Relaxed crystal structures

Ba6Gd2W3O18 (R-3), relaxed in r2SCAN:
{"group": "R-3", "cell": {"a": 5.925, "c": 43.079}, "sites": [["W", "3a", 0, 0, 0], ["Gd", "6c", 0, 0, 0.2749], ["W", "6c", 0, 0, 0.4495], ["Ba", "6c", 0, 0, 0.364], ["Ba", "6c", 0, 0, 0.0888], ["Ba", "6c", 0, 0, 0.1869], ["O", "18f", 0.3069, 0.1698, 0.0256], ["O", "18f", 0.5023, 0.5325, 0.0858], ["O", "18f", 0.1575, 0.8055, 0.1367]]}

Ba6Gd2Te3O18 (R-3m), relaxed in r2SCAN:
{"group": "R-3m", "cell": {"a": 5.924, "c": 43.484}, "sites": [["Ba", "6c", 0, 0, 0.0897], ["Ba", "6c", 0, 0, 0.1843], ["Ba", "6c", 0, 0, 0.3628], ["Gd", "6c", 0, 0, 0.2752], ["Te", "3a", 0, 0, 0], ["Te", "6c", 0, 0, 0.4471], ["O", "18h", 0.1509, 0.8491, 0.4182], ["O", "18h", 0.1548, 0.8452, 0.9747], ["O", "18h", 0.16, 0.84, 0.5313]]}

Ba2GdSbO6 (Fm-3m), relaxed in r2SCAN:
{"group": "Fm-3m", "cell": {"a": 8.495}, "sites": [["Ba", "8c", 0.25, 0.25, 0.25], ["Gd", "4a", 0, 0, 0], ["Sb", "4b", 0.5, 0.5, 0.5], ["O", "24e", 0.2657, 0, 0]]}

Ba6Gd2Mo3O18 (R-3), relaxed in r2SCAN:
{"group": "R-3", "cell": {"a": 5.918, "c": 42.936}, "sites": [["Mo", "3a", 0, 0, 0], ["Gd", "6c", 0, 0, 0.2749], ["Mo", "6c", 0, 0, 0.4503], ["Ba", "6c", 0, 0, 0.3642], ["Ba", "6c", 0, 0, 0.0884], ["Ba", "6c", 0, 0, 0.1881], ["O", "18f", 0.3065, 0.1702, 0.0256], ["O", "18f", 0.5028, 0.5316, 0.0861], ["O", "18f", 0.1586, 0.8063, 0.1369]]}

Ba6Gd2Te3O18 (Immm), relaxed in r2SCAN:
{"group": "Immm", "cell": {"a": 5.965, "b": 8.447, "c": 17.933}, "sites": [["Ba", "4g", 0, 0.2783, 0], ["Ba", "8l", 0, 0.2337, 0.3461], ["Gd", "4i", 0, 0, 0.166], ["Te", "2b", 0, 0.5, 0.5], ["Te", "4j", 0.5, 0, 0.3295], ["O", "4h", 0, 0.2768, 0.5], ["O", "8l", 0, 0.2681, 0.1703], ["O", "8m", 0.268, 0, 0.0774], ["O", "8m", 0.2708, 0, 0.2535], ["O", "8m", 0.2746, 0, 0.4046]]}

Ba6Gd2Te3O18 (I4/mmm), relaxed in r2SCAN:
{"group": "I4/mmm", "cell": {"a": 5.94, "c": 25.647}, "sites": [["Ba", "4d", 0, 0.5, 0.25], ["Ba", "8g", 0, 0.5, 0.0727], ["Gd", "4e", 0, 0, 0.1653], ["Te", "2a", 0, 0, 0], ["Te", "4e", 0, 0, 0.3324], ["O", "4e", 0, 0, 0.0785], ["O", "4e", 0, 0, 0.2559], ["O", "4e", 0, 0, 0.405], ["O", "8h", 0.2261, 0.2261, 0], ["O", "16m", 0.2318, 0.2318, 0.329]]}

Ba6Gd2Te3O18 (P-3), relaxed in r2SCAN:
{"group": "P-3", "cell": {"a": 5.964, "c": 14.759}, "sites": [["Te", "1a", 0, 0, 0], ["Gd", "2d", "1/3", "2/3", 0.831], ["Te", "2d", "1/3", "2/3", 0.3311], ["Ba", "2d", "1/3", "2/3", 0.086], ["Ba", "2c", 0, 0, 0.2773], ["Ba", "2d", "1/3", "2/3", 0.5646], ["O", "6g", 0.3093, 0.1592, 0.0741], ["O", "6g", 0.4924, 0.5228, 0.2488], ["O", "6g", 0.1719, 0.8083, 0.4027]]}

Ba3Gd2W2O12 (Pn-3m), relaxed in HSE06:
{"group": "Pn-3m", "origin": 2, "cell": {"a": 8.391}, "sites": [["Gd", "4b", 0, 0, 0], ["W", "4c", 0.5, 0.5, 0.5], ["Ba", "6d", 0.25, 0.75, 0.75], ["O", "24k", 0.9938, 0.9938, 0.2715]]}

Ba6Gd2Os3O18 (C2/m), relaxed in r2SCAN:
{"group": "C2/m", "cell": {"a": 10.233, "b": 5.874, "c": 14.678, "beta": 103.3}, "sites": [["Ba", "4i", 0.0889, 0, 0.2631], ["Ba", "4i", 0.1902, 0, 0.5645], ["Ba", "4i", 0.362, 0, 0.085], ["Gd", "4i", 0.2759, 0, 0.8277], ["Os", "2a", 0, 0, 0], ["Os", "4i", 0.4485, 0, 0.3472], ["O", "4i", 0.1351, 0, 0.9249], ["O", "4i", 0.31, 0, 0.4133], ["O", "4i", 0.4162, 0, 0.7308], ["O", "8j", 0.0393, 0.2619, 0.4131], ["O", "8j", 0.1007, 0.2344, 0.0815], ["O", "8j", 0.1534, 0.276, 0.7408]]}
